Relaxed point defects in Ba6Ge2O (P21/c)

Each is one defect in a periodic cell, named by the atoms that it adds and removes. Nearby atoms may have rearranged, and its site needn't be the most stable one. Unless it was free, the lattice is the bulk crystal's, which may come from another functional.

One interstitial Cd atom (Ba36CdGe12O6, charge +2), relaxed in r2SCAN:
55
Lattice="7.6109 8.1346 0.0055 7.6321 0 11.0248 7.5897 -8.1346 -11.0137" pbc="T T T"
Cd 12.019 -4.089 -9.552
Ge 11.713 -0.786 -8.461
Ba 16.032 0.295 -8.323
Ge 7.013 -4.779 -8.247
Ba 9.776 -3.291 -7.464
Ba 13.522 -2.651 -6.326
Ba 12.75 1.461 -6.17
Ba 5.979 -2.636 -6.011
O 11.269 -3.992 -5.312
Ba 17.607 -1.676 -4.82
Ba 9.19 -5.671 -4.687
Ba 10.132 -1.667 -4.414
Ba 12.38 -4.398 -2.9
Ba 12.206 3.826 -2.843
Ge 18.878 0.547 -2.707
Ge 7.814 -3.519 -2.625
Ge 15.579 -3.548 -2.554
Ba 6.951 -0.327 -2.623
Ba 14.432 -0.324 -2.567
Ge 11.256 0.691 -2.558
Ba 2.4 -1.394 -0.656
Ba 8.956 2.495 -0.64
Ba 17.512 -1.485 -0.466
Ba 16.684 2.424 -0.545
Ba 9.94 -1.435 -0.407
Ba 16.769 -5.677 -0.336
O 7.664 -0.132 0.046
O 15.293 0.024 0.058
Ba 6.531 6.021 0.298
Ba 5.408 1.161 0.43
Ba 13.024 -6.623 0.502
Ba 13.004 1.471 0.599
Ba 6.309 -2.571 0.653
Ba 13.838 -2.419 0.658
Ge 7.315 3.505 2.422
Ge 4.006 -0.746 2.687
Ba 8.381 0.284 2.659
Ba 16.067 0.329 2.658
Ge 11.615 -0.565 2.824
Ba 10.73 -3.804 2.927
Ge 15.114 3.46 2.863
Ba 10.546 4.277 2.862
Ba 5.036 1.781 4.55
Ba 12.837 1.678 4.938
Ba 13.608 5.602 4.917
O 11.363 -3.982 5.585
O 11.452 4.073 5.561
Ba 10.057 -1.582 6.09
Ba 16.818 2.688 6.121
Ba 9.245 2.648 6.171
Ba 6.938 -0.016 8.212
Ge 11.401 0.659 8.207
Ba 12.277 3.884 8.189
Ge 15.504 4.847 8.227
O 7.83 0.161 10.975

One interstitial Cd atom (Ba36CdGe12O6, atomic moments summing to 0.6 μB), relaxed in r2SCAN:
55
Lattice="7.6109 8.1346 0.0055 7.6321 0 11.0248 7.5897 -8.1346 -11.0137" pbc="T T T"
Ba 15.336 0.162 -8.351
Ge 11.72 -0.528 -8.324
Ba 10.431 -3.629 -8.081
Ba 13.626 -2.664 -6.085
Ba 12.719 1.716 -6.102
O 11.33 -3.888 -5.494
Ba 9.185 -5.537 -5.071
Ba 17.723 -1.554 -5.1
Ba 9.996 -1.588 -4.843
Ba 12.147 -4.267 -2.911
Ge 7.789 -3.46 -2.835
Ge 15.418 -3.469 -2.777
Ge 18.817 0.631 -2.842
Ba 12.184 3.895 -2.845
Ba 6.837 -0.257 -2.656
Ba 14.417 -0.218 -2.745
Ge 11.204 0.657 -2.748
Ba 17.376 -1.444 -0.729
Ba 16.581 2.469 -0.702
Ba 9.876 -1.433 -0.586
Ba 9.084 2.472 -0.601
Ba 16.525 -5.777 -0.473
Ba 2.323 -1.344 -0.34
O 15.265 0.039 -0.107
O 22.703 -0.028 -0.069
O 7.672 -0.051 -0.01
Ba 12.801 -6.647 0.383
Ba 5.53 1.476 0.435
Ba 6.327 -2.543 0.543
Ba 13.783 -2.427 0.542
Ba 13.024 1.423 0.527
Ba 6.199 5.686 0.453
Cd 3.064 1.168 2.516
Ba 16.112 0.249 2.55
Ge 14.768 -4.656 2.678
Ge 11.577 -0.578 2.705
Ba 8.34 0.195 2.661
Ge 15.087 3.367 2.705
Ge 7.451 3.512 2.667
Ba 10.655 -3.813 2.848
Ge 4.491 -1.021 2.819
Ba 10.757 4.14 2.845
Ba 13.628 -2.577 4.906
Ba 12.882 1.532 4.87
Ba 5.327 1.613 4.918
Ba 13.798 5.334 4.98
O 11.376 -4.029 5.544
O 11.517 3.92 5.489
Ba 9.232 2.61 6.098
Ba 16.796 2.601 6.11
Ba 10.024 -1.658 6.22
Ba 12.139 3.818 8.07
Ba 6.856 -0.295 8.326
Ge 11.24 0.608 8.317
Ge 15.386 4.618 8.325

One interstitial Cd atom (Ba36CdGe12O6, charge -2, atomic moments summing to 0.6 μB), relaxed in r2SCAN:
55
Lattice="7.6109 8.1346 0.0055 7.6321 0 11.0248 7.5897 -8.1346 -11.0137" pbc="T T T"
Ba 15.919 0.058 -8.355
Ge 7.121 -5.073 -8.305
Ba 11.217 -4.156 -8.222
Ge 11.921 -0.879 -8.221
Ba 12.702 1.627 -6.165
Ba 13.76 -2.674 -5.991
O 11.564 -4.196 -5.472
Ba 9.093 -5.396 -5.204
Ba 10.071 -1.625 -5.099
Ba 17.6 -1.63 -4.762
Ba 12.161 -4.305 -2.86
Ge 7.822 -3.415 -2.868
Ba 12.205 3.888 -2.926
Ge 11.207 0.65 -2.787
Ge 15.411 -3.45 -2.692
Ba 6.926 -0.197 -2.712
Ba 14.427 -0.187 -2.671
Ge 18.852 0.61 -2.735
Ba 16.602 2.449 -0.767
Ba 2.293 -1.389 -0.606
Ba 9.856 -1.392 -0.616
Ba 9.084 2.476 -0.572
Ba 17.441 -1.485 -0.452
Ba 16.492 -5.609 -0.405
O 15.236 0.177 -0.119
O 0.061 -0.031 -0.037
O 7.647 0.029 -0.04
Ba 5.41 1.409 0.456
Ba 6.329 5.696 0.536
Ba 6.23 -2.406 0.559
Ba 13.776 -2.319 0.561
Ba 20.5 1.372 0.602
Ba 13.044 1.534 0.609
Ba 8.296 0.289 2.649
Ba 16.351 0.529 2.583
Ge 4.065 -0.511 2.741
Ge 11.496 -0.501 2.708
Ge 7.466 3.49 2.744
Ba 10.558 -3.715 2.85
Ge 14.918 3.635 2.778
Cd 16.06 -2.748 2.863
Ba 10.673 4.374 2.895
Ba 12.854 1.684 4.819
Ba 13.563 -2.45 4.946
Ba 13.61 5.597 4.976
Ba 5.247 1.543 5.062
O 11.341 -3.963 5.484
O 11.414 4.115 5.543
Ba 9.963 -1.585 6.118
Ba 9.245 2.62 6.149
Ba 16.807 2.681 6.119
Ge 11.331 0.588 8.21
Ba 12.273 3.806 8.171
Ge 15.492 4.695 8.32
Ba 6.859 -0.215 8.428

One interstitial Cd atom (Ba36CdGe12O6, charge -4), loosely relaxed in r2SCAN:
55
Lattice="7.6109 8.1346 0.0055 7.6321 0 11.0248 7.5897 -8.1346 -11.0137" pbc="T T T"
Ba 15.892 0.027 -8.312
Ge 7.124 -5.121 -8.244
Ba 11.218 -4.192 -8.244
Ge 11.953 -0.943 -8.214
Ba 12.598 1.646 -6.188
Ba 13.745 -2.703 -5.987
O 11.559 -4.222 -5.446
Ba 9.053 -5.361 -5.225
Ba 10.094 -1.661 -5.072
Ba 17.6 -1.656 -4.726
Ba 12.211 3.946 -2.948
Ba 12.15 -4.346 -2.821
Ge 7.828 -3.423 -2.827
Ge 11.185 0.726 -2.799
Ge 15.396 -3.444 -2.691
Ba 6.954 -0.216 -2.738
Ba 14.396 -0.18 -2.692
Ge 18.907 0.573 -2.73
Ba 16.631 2.423 -0.758
Ba 2.294 -1.353 -0.583
Ba 9.928 -1.363 -0.6
Ba 9.085 2.475 -0.588
Ba 17.423 -1.487 -0.475
Ba 16.452 -5.562 -0.343
O 15.208 0.172 -0.141
O 0.056 -0.022 -0.021
O 7.686 0.023 -0.044
Ba 5.41 1.373 0.419
Ba 6.283 -2.407 0.542
Ba 13.775 -2.273 0.516
Ba 6.297 5.686 0.541
Ba 20.485 1.371 0.641
Ba 13.068 1.577 0.601
Ba 16.358 0.462 2.618
Ge 4.08 -0.514 2.729
Ge 11.48 -0.446 2.69
Ba 8.29 0.329 2.651
Ge 7.496 3.505 2.747
Ba 10.526 -3.672 2.825
Cd 16.089 -2.792 2.789
Ge 14.907 3.625 2.787
Ba 10.69 4.376 2.888
Ba 12.863 1.684 4.842
Ba 13.6 -2.433 4.91
Ba 13.602 5.604 4.986
Ba 5.207 1.546 5.07
O 11.332 -3.939 5.466
O 11.421 4.1 5.549
Ba 9.979 -1.587 6.088
Ba 16.796 2.697 6.113
Ba 9.241 2.625 6.151
Ge 11.347 0.567 8.187
Ba 12.26 3.779 8.181
Ge 15.463 4.718 8.317
Ba 6.894 -0.197 8.431

One interstitial Cd atom (Ba36CdGe12O6, charge -3, atomic moments summing to 0.3 μB), relaxed in r2SCAN:
55
Lattice="7.6109 8.1346 0.0055 7.6321 0 11.0248 7.5897 -8.1346 -11.0137" pbc="T T T"
Ge 7.117 -5.093 -8.312
Ba 11.232 -4.138 -8.251
Ba 15.888 0.049 -8.344
Ge 11.953 -0.92 -8.229
Ba 12.643 1.639 -6.191
Ba 13.754 -2.693 -5.992
O 11.579 -4.217 -5.469
Ba 9.068 -5.361 -5.248
Ba 10.086 -1.638 -5.077
Ba 17.602 -1.626 -4.754
Ge 7.819 -3.407 -2.853
Ba 12.215 3.887 -2.914
Ba 12.161 -4.345 -2.843
Ge 11.203 0.675 -2.777
Ge 15.404 -3.452 -2.7
Ba 6.923 -0.196 -2.713
Ba 14.403 -0.187 -2.68
Ge 18.892 0.576 -2.725
Ba 16.591 2.44 -0.787
Ba 2.292 -1.379 -0.606
Ba 9.871 -1.41 -0.618
Ba 9.075 2.471 -0.586
Ba 17.42 -1.485 -0.464
Ba 16.478 -5.596 -0.388
O 15.221 0.165 -0.124
O 0.061 -0.038 -0.04
O 7.659 0.024 -0.032
Ba 13.781 -2.302 0.536
Ba 5.404 1.402 0.453
Ba 6.307 5.689 0.529
Ba 6.231 -2.389 0.572
Ba 20.476 1.375 0.602
Ba 13.053 1.546 0.625
Ba 8.317 0.3 2.644
Ba 16.397 0.491 2.597
Ge 4.06 -0.512 2.739
Ge 11.521 -0.475 2.733
Ge 7.474 3.484 2.736
Ba 10.535 -3.688 2.848
Ge 14.899 3.633 2.778
Cd 16.089 -2.781 2.894
Ba 10.673 4.383 2.895
Ba 12.872 1.692 4.839
Ba 13.587 -2.452 4.942
Ba 13.611 5.601 4.994
Ba 5.233 1.548 5.056
O 11.36 -3.955 5.501
O 11.406 4.128 5.548
Ba 9.99 -1.583 6.108
Ba 9.241 2.625 6.132
Ba 16.815 2.69 6.111
Ge 11.325 0.603 8.207
Ba 12.247 3.816 8.187
Ge 15.465 4.705 8.31
Ba 6.886 -0.201 8.42

One interstitial Cd atom (Ba36CdGe12O6, charge -1, atomic moments summing to 0.3 μB), relaxed in r2SCAN:
55
Lattice="7.6109 8.1346 0.0055 7.6321 0 11.0248 7.5897 -8.1346 -11.0137" pbc="T T T"
Cd 11.57 -3.602 -10.141
Ge 11.725 -1.06 -8.587
Ba 16.168 0.385 -8.413
Ge 6.838 -4.913 -8.216
Ba 9.767 -3.612 -7.535
Ba 13.532 -2.839 -6.391
Ba 12.721 1.211 -6.295
Ba 6.011 -2.697 -5.985
O 11.304 -4.072 -5.345
Ba 17.569 -1.772 -5.064
Ba 9.157 -5.699 -4.705
Ba 10.106 -1.717 -4.549
Ge 18.896 0.544 -2.992
Ba 12.356 -4.43 -2.919
Ba 12.244 3.737 -2.874
Ge 15.526 -3.512 -2.763
Ge 7.857 -3.489 -2.655
Ba 14.384 -0.355 -2.653
Ba 6.923 -0.257 -2.566
Ge 11.243 0.612 -2.646
Ba 17.477 -1.374 -0.782
Ba 16.713 -5.681 -0.558
Ba 2.53 -1.351 -0.646
Ba 9.097 2.394 -0.59
Ba 16.677 2.432 -0.56
Ba 9.965 -1.481 -0.458
O 0.242 0.073 -0.052
O 15.302 0.075 -0.059
O 7.715 -0.058 0.028
Ba 20.614 1.264 0.476
Ba 6.33 -2.491 0.625
Ba 13.084 1.417 0.574
Ba 13.945 -2.524 0.656
Ba 5.486 1.486 0.691
Ba 6.916 5.711 0.651
Ba 16.167 0.232 2.561
Ge 4.108 -0.797 2.674
Ba 8.509 0.094 2.678
Ge 11.766 -0.632 2.782
Ge 7.756 3.21 2.822
Ge 15.132 3.426 2.793
Ba 10.857 4.152 2.818
Ba 10.797 -3.855 2.915
Ba 5.084 1.621 4.678
Ba 12.95 1.587 4.942
Ba 13.691 5.541 4.901
O 11.531 4.051 5.511
O 11.357 -3.976 5.595
Ba 9.267 2.556 6.061
Ba 16.864 2.631 6.097
Ba 10.096 -1.636 6.159
Ge 11.41 0.69 8.205
Ba 12.34 3.918 8.182
Ge 15.62 4.683 8.302
Ba 6.899 -0.278 8.352

One interstitial Cd atom (Ba36CdGe12O6, charge +1, atomic moments summing to 0.2 μB), loosely relaxed in r2SCAN:
55
Lattice="7.6109 8.1346 0.0055 7.6321 0 11.0248 7.5897 -8.1346 -11.0137" pbc="T T T"
Cd 11.586 -3.625 -10.12
Ge 11.704 -1.022 -8.599
Ba 16.222 0.426 -8.358
Ba 9.753 -3.596 -7.516
Ba 13.53 -2.802 -6.347
Ba 12.745 1.253 -6.279
Ba 6.049 -2.699 -6.014
O 3.771 -3.999 -5.434
O 11.306 -4.044 -5.325
Ba 17.571 -1.763 -5.019
Ba 9.136 -5.7 -4.67
Ba 10.114 -1.72 -4.519
Ge 18.933 0.514 -2.973
Ba 12.388 -4.454 -2.935
Ba 12.179 3.787 -2.89
Ge 15.56 -3.526 -2.737
Ba 14.396 -0.35 -2.657
Ge 7.784 -3.478 -2.638
Ba 6.924 -0.261 -2.578
Ge 11.233 0.665 -2.597
Ba 17.507 -1.389 -0.744
Ba 2.498 -1.347 -0.646
Ba 9.025 2.341 -0.561
Ba 16.686 2.429 -0.576
Ba 16.719 -5.684 -0.528
Ba 10.003 -1.473 -0.459
O 0.256 0.078 -0.073
O 7.722 -0.055 0.048
O 15.305 0.051 -0.027
Ba 20.653 1.268 0.48
Ba 6.41 -2.482 0.578
Ba 13.944 -2.509 0.59
Ba 13.138 1.414 0.568
Ba 5.451 1.448 0.662
Ba 6.924 5.743 0.674
Ge 4.161 -0.903 2.598
Ba 16.163 0.189 2.6
Ge 14.445 -4.87 2.734
Ba 8.423 0.097 2.696
Ge 11.715 -0.616 2.758
Ge 7.664 3.232 2.813
Ge 15.164 3.415 2.78
Ba 10.842 4.072 2.845
Ba 10.846 -3.872 2.904
Ba 4.885 1.658 4.609
Ba 12.941 1.562 4.944
Ba 13.671 5.506 4.89
O 11.513 4.027 5.484
Ba 10.122 -1.65 6.116
Ba 9.268 2.578 6.07
Ba 16.856 2.635 6.086
Ge 11.394 0.675 8.183
Ba 12.36 3.918 8.185
Ba 6.952 -0.244 8.34
Ge 15.679 4.73 8.314
